Relaxed structures from a DFT study of these cases:
- bulk polar (Pca21) Hf0.5Zr0.5O2; ordered alloy, stress-free
- bulk rock-salt ZrN; stress-free
- a shorted capacitor of polar (Pca21) Hf0.5Zr0.5O2 (001) between Zr-ended ZrN(111) electrodes; 8 cation planes thick, ordered alloy, rock-salt ZrN strained to fit the film, abrupt single-domain model

They can include metastable forms, forms that only their symmetry keeps from distorting, and reference structures, such as a clean host or a free molecule. Many lattices were held, and may come from another functional. Learned potentials proposed many of the starting structures, and made any amorphous part.

A periodic stack of film and electrode (24 Hf, 30 N, 96 O and 64 Zr atoms), relaxed in r2SCAN+rVV10 with its third lattice vector free:
214
Lattice="5.2453 0 0 0.0046 15.1053 0 -1.3109 -5.2759 31.5174" pbc="T T T"
O 3.341 5.89 0.651
O 0.732 6.488 0.701
O 3.351 10.967 0.711
O 3.383 0.899 0.768
O 0.776 1.44 0.813
O 0.673 11.503 0.899
O 1.315 3.904 1.042
O 3.97 8.507 1.038
O 1.311 8.962 1.09
O 3.939 13.582 1.074
O 3.976 3.491 1.16
O 1.304 13.964 1.195
Zr 2.681 4.916 2.391
Hf 0.065 7.586 2.384
Zr 2.656 9.989 2.402
Zr 2.667 -0.107 2.451
Hf 0.067 2.545 2.451
Hf 0.021 12.647 2.475
O 1.813 1.556 3.235
O 4.426 5.943 3.181
O 1.805 6.591 3.161
O 4.434 0.911 3.253
O 4.385 11.002 3.256
O 1.775 11.622 3.252
O 3.715 8.607 3.639
O 3.726 3.572 3.691
O 1.09 3.929 3.661
O 1.063 8.949 3.663
O 3.708 13.647 3.701
O 1.073 13.992 3.736
Hf 4.974 4.915 4.943
Zr 2.357 7.596 4.932
Hf 4.97 -0.12 4.997
Zr 2.369 2.563 4.98
Hf 4.97 9.946 4.952
Zr 2.345 12.622 4.996
O 3.23 0.875 5.742
O 0.603 1.545 5.744
O 3.232 5.906 5.682
O 0.606 6.581 5.707
O 3.234 10.942 5.732
O 0.6 11.603 5.765
O 3.948 3.554 6.228
O 1.295 3.927 6.219
O 3.941 8.579 6.212
O 1.303 8.955 6.215
O 3.938 13.615 6.26
O 1.293 13.99 6.271
Zr 2.678 -0.12 7.524
Hf 0.056 2.567 7.498
Zr 2.681 4.927 7.481
Hf 0.065 7.61 7.473
Zr 2.673 9.958 7.498
Hf 0.06 12.638 7.521
O 1.804 1.575 8.235
O 4.44 5.937 8.236
O 1.808 6.616 8.221
O 4.43 0.899 8.287
O 4.429 10.971 8.272
O 1.8 11.644 8.269
O 3.735 3.561 8.749
O 1.092 -1.104 8.813
O 1.1 3.93 8.757
O 3.742 8.594 8.758
O 1.092 8.967 8.76
O 3.739 13.624 8.806
Zr 2.361 2.551 10.024
Hf -0.265 4.909 10.003
Zr 2.365 7.599 10.017
Hf -0.268 9.951 10.029
Hf -0.286 -0.136 10.06
Zr 2.341 12.638 10.066
O 3.242 5.907 10.747
O 3.225 0.867 10.809
O 0.594 1.538 10.781
O 0.613 6.568 10.796
O 3.226 10.944 10.771
O 0.6 11.61 10.846
O 3.947 3.549 11.26
O 1.294 3.906 11.288
O 3.947 8.592 11.302
O 1.307 8.96 11.279
O 3.921 -1.495 11.357
O 1.276 -1.111 11.362
Zr 2.678 4.903 12.524
Hf 0.101 7.63 12.544
Zr 2.69 -0.124 12.617
Hf 0.043 2.544 12.551
Zr 2.672 9.984 12.565
Hf 0.068 12.66 12.616
O 1.772 1.558 13.312
O 1.813 6.608 13.296
O 4.411 0.893 13.406
O 4.384 6.014 13.389
O 4.416 10.985 13.358
O 1.785 11.651 13.386
O 3.768 3.538 13.747
O 1.116 3.955 13.815
O 3.796 8.598 13.828
O 1.152 8.992 13.801
O 3.751 -1.508 13.928
O 1.106 -1.065 13.936
Hf -0.328 4.893 15.043
Zr 2.248 2.575 15.106
Zr 2.456 7.567 15.088
Hf -0.299 9.916 15.085
Zr 2.234 -2.397 15.214
Hf -0.382 -0.187 15.226
O 1.076 6.206 15.944
O 0.875 1.25 16.041
O 3.566 1.208 16.049
O 3.569 11.29 16.026
O 3.594 3.77 16.136
O 0.904 11.273 16.071
O 3.746 6.272 16.207
O 1.14 8.736 16.227
O 0.874 3.722 16.345
O 3.785 8.796 16.411
O 0.882 -1.345 16.505
O 3.531 -1.273 16.474
Hf -0.045 7.407 17.304
Hf -0.486 -2.696 17.484
Zr 2.174 0.265 17.498
Hf -0.475 2.463 17.453
Zr 2.289 4.73 17.512
Zr 2.228 10.198 17.512
O 4.031 4.406 18.633
O 3.954 10.505 18.623
O 1.219 11.845 18.645
O 1.145 6.095 18.661
O 1.166 8.801 18.74
O 3.92 7.393 18.858
Zr 3.005 2.842 20.021
Zr 0.389 4.377 20.126
Zr 3.028 -3.195 20.168
Zr 0.488 -1.729 20.243
Zr 0.433 1.287 20.194
Zr 3.044 5.878 20.198
Zr 3.03 8.892 20.215
Zr 0.383 10.4 20.175
Zr 3.107 -0.216 20.32
Zr 0.408 7.402 20.289
N 1.289 2.836 21.503
N 3.903 4.34 21.526
N 1.286 -3.243 21.62
N 3.936 -1.76 21.605
N 1.312 -0.209 21.599
N 3.904 1.351 21.553
N 1.288 5.844 21.567
N 3.896 7.379 21.601
N 1.289 8.908 21.604
N 3.897 10.386 21.593
Zr 2.158 1.314 22.936
Zr -0.455 2.82 22.9
Zr 2.171 4.338 22.913
Zr -0.47 -3.211 22.99
Zr 2.158 -1.704 22.995
Zr -0.466 -0.203 22.965
Zr -0.46 5.864 22.974
Zr 2.156 7.365 22.995
Zr -0.461 8.864 23.013
Zr 2.171 10.371 23.002
N 3.041 2.819 24.337
N 0.421 4.317 24.334
N 3.038 5.824 24.35
N 3.03 -3.218 24.411
N 0.416 -1.719 24.403
N 3.042 -0.196 24.384
N 0.416 1.318 24.356
N 0.425 7.356 24.379
N 3.037 8.89 24.394
N 0.409 10.395 24.403
Zr 1.295 2.826 25.747
Zr 3.92 4.337 25.736
Zr 1.302 5.851 25.722
Zr 3.923 7.362 25.727
Zr 1.29 -3.24 25.83
Zr 3.914 -1.719 25.803
Zr 1.284 -0.201 25.77
Zr 3.913 1.31 25.76
Zr 1.29 8.861 25.774
Zr 3.907 10.367 25.83
N -0.48 -0.194 27.144
N 2.147 1.327 27.117
N -0.451 2.847 27.109
N 2.186 4.331 27.101
N -0.442 5.83 27.094
N 2.176 7.342 27.116
N -0.455 -3.227 27.217
N 2.154 -1.723 27.164
N -0.454 8.856 27.166
N 2.169 10.376 27.214
Zr 2.979 -0.194 28.48
Zr 0.347 1.344 28.478
Zr 3.053 2.811 28.521
Zr 0.467 4.32 28.504
Zr 3.064 5.826 28.47
Zr 0.422 7.323 28.466
Zr 3.059 8.833 28.533
Zr 0.408 -4.747 28.607
Zr 0.404 -1.682 28.558
Zr 3.028 -3.2 28.654
O -0.403 5.799 29.937
O 2.145 7.295 29.856
O -0.455 3.002 30.032
O 2.277 4.284 29.962
O 2.185 -1.544 30.056
O -0.406 8.665 30.061
Zr 1.118 -2.811 31.438
Zr 1.084 2.245 31.402
Hf 3.759 4.658 31.4
Hf 3.701 -0.395 31.463
Zr 0.942 7.254 31.496
Hf 3.727 9.766 31.502
